Relaxed structures from a DFT study of CH3C(CH)O adsorbed on Mo(110)

They can include metastable forms and reference structures, such as a clean host or a free molecule. Learned potentials proposed many of the starting structures, and made any amorphous part.

A slab (C3H4Mo64O), relaxed in rev-vdW-DF2 with the first 32 atoms held:
72
Lattice="10.9074 0 0 -3.6358 10.2836 0 0 0 25" pbc="T T F"
Mo 0 0 6
Mo 2.727 0 6
Mo 5.454 0 6
Mo 8.181 0 6
Mo -0.909 2.571 6
Mo 1.818 2.571 6
Mo 4.545 2.571 6
Mo 7.272 2.571 6
Mo -1.818 5.142 6
Mo 0.909 5.142 6
Mo 3.636 5.142 6
Mo 6.363 5.142 6
Mo -2.727 7.713 6
Mo 0 7.713 6
Mo 2.727 7.713 6
Mo 5.454 7.713 6
Mo 0.909 1.285 8.226
Mo 3.636 1.285 8.226
Mo 6.363 1.285 8.226
Mo 9.089 1.285 8.226
Mo 0 3.856 8.226
Mo 2.727 3.856 8.226
Mo 5.454 3.856 8.226
Mo 8.181 3.856 8.226
Mo -0.909 6.427 8.226
Mo 1.818 6.427 8.226
Mo 4.545 6.427 8.226
Mo 7.272 6.427 8.226
Mo -1.818 8.998 8.226
Mo 0.909 8.998 8.226
Mo 3.636 8.998 8.226
Mo 6.363 8.998 8.226
Mo 1.813 2.572 10.446
Mo 7.292 2.59 10.431
Mo 3.638 5.137 10.446
Mo 8.194 0.013 10.451
Mo -0.902 2.573 10.464
Mo 4.559 2.563 10.467
Mo -1.817 5.141 10.464
Mo 0.912 5.144 10.472
Mo 6.36 5.141 10.46
Mo -0.009 7.703 10.452
Mo 2.718 7.726 10.494
Mo 5.446 7.717 10.464
Mo 8.18 7.71 10.463
Mo -3.632 10.281 10.454
Mo -0.901 10.273 10.478
Mo 1.832 10.273 10.495
Mo 0.892 1.269 12.603
Mo 3.575 1.314 12.619
Mo 6.385 1.261 12.643
Mo 9.125 1.267 12.595
Mo 2.736 3.828 12.599
Mo 8.164 3.823 12.586
Mo -0.016 3.851 12.598
Mo 5.436 3.864 12.593
Mo -0.916 6.427 12.603
Mo 1.813 6.372 12.567
Mo 4.564 6.374 12.599
Mo 7.283 6.411 12.6
Mo -1.815 8.983 12.608
Mo 6.332 8.996 12.6
Mo 3.694 8.949 12.706
Mo 0.836 8.989 12.714
C 4.888 0.519 14.12
O 2.397 8.732 14.288
C 2.452 10.117 14.567
H 4.366 1.114 14.903
C 6.772 0.151 15.868
H 4.128 9.964 15.911
H 6.894 1.237 15.984
H 2.532 10.05 16.709

A slab (C3H4Mo64O), relaxed in rev-vdW-DF2 with the first 32 atoms held:
72
Lattice="10.9074 0 0 -3.6358 10.2836 0 0 0 25" pbc="T T F"
Mo 0 0 6
Mo 2.727 0 6
Mo 5.454 0 6
Mo 8.181 0 6
Mo -0.909 2.571 6
Mo 1.818 2.571 6
Mo 4.545 2.571 6
Mo 7.272 2.571 6
Mo -1.818 5.142 6
Mo 0.909 5.142 6
Mo 3.636 5.142 6
Mo 6.363 5.142 6
Mo -2.727 7.713 6
Mo 0 7.713 6
Mo 2.727 7.713 6
Mo 5.454 7.713 6
Mo 0.909 1.285 8.226
Mo 3.636 1.285 8.226
Mo 6.363 1.285 8.226
Mo 9.089 1.285 8.226
Mo 0 3.856 8.226
Mo 2.727 3.856 8.226
Mo 5.454 3.856 8.226
Mo 8.181 3.856 8.226
Mo -0.909 6.427 8.226
Mo 1.818 6.427 8.226
Mo 4.545 6.427 8.226
Mo 7.272 6.427 8.226
Mo -1.818 8.998 8.226
Mo 0.909 8.998 8.226
Mo 3.636 8.998 8.226
Mo 6.363 8.998 8.226
Mo 8.176 0 10.446
Mo 4.552 2.602 10.431
Mo 2.73 7.71 10.447
Mo 8.167 7.7 10.441
Mo 2.719 0.01 10.481
Mo 5.445 0.014 10.468
Mo -0.902 2.571 10.456
Mo 1.824 2.573 10.477
Mo 7.271 2.572 10.458
Mo -1.815 5.144 10.464
Mo 0.91 5.143 10.462
Mo 3.638 5.145 10.461
Mo 6.367 5.148 10.466
Mo -0.013 7.723 10.475
Mo 5.453 7.715 10.47
Mo -3.621 10.28 10.483
Mo 3.633 1.295 12.644
Mo 6.372 1.284 12.593
Mo 9.058 1.3 12.591
Mo 0.011 3.837 12.607
Mo 2.727 3.838 12.617
Mo 5.433 3.846 12.593
Mo 8.175 3.863 12.602
Mo -0.926 6.445 12.602
Mo 1.819 6.414 12.603
Mo 4.536 6.42 12.594
Mo 7.286 6.413 12.6
Mo 1.004 8.95 12.609
Mo 3.632 9.006 12.607
Mo 6.326 8.973 12.568
Mo 0.814 1.333 12.689
Mo -1.791 8.995 12.695
C -0.271 10.029 14.159
O 1.022 0.011 14.362
H 0.586 9.507 14.683
C -1.478 9.753 14.853
C -1.613 9.014 16.145
H -2.549 8.439 16.16
H -0.763 8.339 16.304
H -1.646 9.739 16.977

A slab (C3H4Mo64O), relaxed in rev-vdW-DF2 with the first 32 atoms held:
72
Lattice="10.9074 0 0 -3.6358 10.2836 0 0 0 25" pbc="T T F"
Mo 0 0 6
Mo 2.727 0 6
Mo 5.454 0 6
Mo 8.181 0 6
Mo -0.909 2.571 6
Mo 1.818 2.571 6
Mo 4.545 2.571 6
Mo 7.272 2.571 6
Mo -1.818 5.142 6
Mo 0.909 5.142 6
Mo 3.636 5.142 6
Mo 6.363 5.142 6
Mo -2.727 7.713 6
Mo 0 7.713 6
Mo 2.727 7.713 6
Mo 5.454 7.713 6
Mo 0.909 1.285 8.226
Mo 3.636 1.285 8.226
Mo 6.363 1.285 8.226
Mo 9.089 1.285 8.226
Mo 0 3.856 8.226
Mo 2.727 3.856 8.226
Mo 5.454 3.856 8.226
Mo 8.181 3.856 8.226
Mo -0.909 6.427 8.226
Mo 1.818 6.427 8.226
Mo 4.545 6.427 8.226
Mo 7.272 6.427 8.226
Mo -1.818 8.998 8.226
Mo 0.909 8.998 8.226
Mo 3.636 8.998 8.226
Mo 6.363 8.998 8.226
Mo 4.542 2.549 10.446
Mo 0.907 5.142 10.446
Mo -2.717 7.742 10.431
Mo 2.728 0.002 10.462
Mo 10.905 0.003 10.462
Mo 1.819 2.57 10.466
Mo 7.269 2.57 10.471
Mo 9.985 2.573 10.458
Mo 3.653 5.135 10.477
Mo 6.365 5.135 10.493
Mo 9.081 5.149 10.465
Mo 0.001 7.71 10.468
Mo 2.737 7.706 10.457
Mo 5.459 7.713 10.466
Mo 1.819 10.277 10.464
Mo 4.542 10.281 10.461
Mo 0.916 1.276 12.601
Mo 3.646 1.268 12.605
Mo 6.353 1.297 12.606
Mo 9.078 1.276 12.597
Mo 2.684 3.831 12.568
Mo 5.455 3.787 12.648
Mo -0.043 3.867 12.586
Mo -0.872 6.433 12.586
Mo 1.835 6.401 12.596
Mo 7.316 6.502 12.599
Mo -1.83 9.024 12.592
Mo 0.902 9.003 12.595
Mo 3.657 8.964 12.595
Mo 6.358 9.017 12.611
Mo 8.188 3.855 12.712
Mo 4.481 6.423 12.675
O 5.199 5.196 14.262
C 7.587 5.06 14.391
C 6.391 5.646 14.805
H 8.429 5.261 15.074
H 5.436 7.26 15.868
C 6.198 6.485 16.033
H 7.138 6.964 16.333
H 5.846 5.84 16.857

A slab (C3H4Mo64O), relaxed in rev-vdW-DF2 with the first 32 atoms held:
72
Lattice="10.9074 0 0 -3.6358 10.2836 0 0 0 25" pbc="T T F"
Mo 0 0 6
Mo 2.727 0 6
Mo 5.454 0 6
Mo 8.181 0 6
Mo -0.909 2.571 6
Mo 1.818 2.571 6
Mo 4.545 2.571 6
Mo 7.272 2.571 6
Mo -1.818 5.142 6
Mo 0.909 5.142 6
Mo 3.636 5.142 6
Mo 6.363 5.142 6
Mo -2.727 7.713 6
Mo 0 7.713 6
Mo 2.727 7.713 6
Mo 5.454 7.713 6
Mo 0.909 1.285 8.226
Mo 3.636 1.285 8.226
Mo 6.363 1.285 8.226
Mo 9.089 1.285 8.226
Mo 0 3.856 8.226
Mo 2.727 3.856 8.226
Mo 5.454 3.856 8.226
Mo 8.181 3.856 8.226
Mo -0.909 6.427 8.226
Mo 1.818 6.427 8.226
Mo 4.545 6.427 8.226
Mo 7.272 6.427 8.226
Mo -1.818 8.998 8.226
Mo 0.909 8.998 8.226
Mo 3.636 8.998 8.226
Mo 6.363 8.998 8.226
Mo 2.74 0.013 10.442
Mo 8.177 0.002 10.447
Mo 6.356 5.111 10.431
Mo 2.732 7.713 10.446
Mo 1.815 2.568 10.465
Mo 4.541 2.565 10.466
Mo 7.27 2.568 10.461
Mo 9.997 2.569 10.462
Mo 0.902 5.141 10.456
Mo 3.637 5.14 10.458
Mo 9.084 5.14 10.476
Mo -2.719 7.703 10.481
Mo -0.015 7.716 10.483
Mo 5.462 7.699 10.467
Mo -3.623 10.273 10.475
Mo 1.818 10.281 10.47
Mo 0.926 1.267 12.603
Mo 3.621 1.3 12.601
Mo 6.372 1.293 12.593
Mo 9.088 1.299 12.604
Mo 2.733 3.85 12.602
Mo -0.011 3.876 12.607
Mo 5.474 3.866 12.592
Mo 8.18 3.874 12.617
Mo 1.849 6.413 12.591
Mo 4.535 6.428 12.593
Mo 7.274 6.418 12.643
Mo 0.946 9.023 12.568
Mo 3.64 8.99 12.608
Mo 6.267 9.046 12.61
Mo -0.814 6.38 12.689
Mo -1.845 9 12.696
C 7.542 7.968 14.157
O -1.023 7.698 14.363
H 6.684 8.491 14.68
C -2.159 8.241 14.854
C -2.025 8.973 16.149
H -1.1 9.566 16.162
H -2.886 9.632 16.32
H -1.971 8.243 16.975
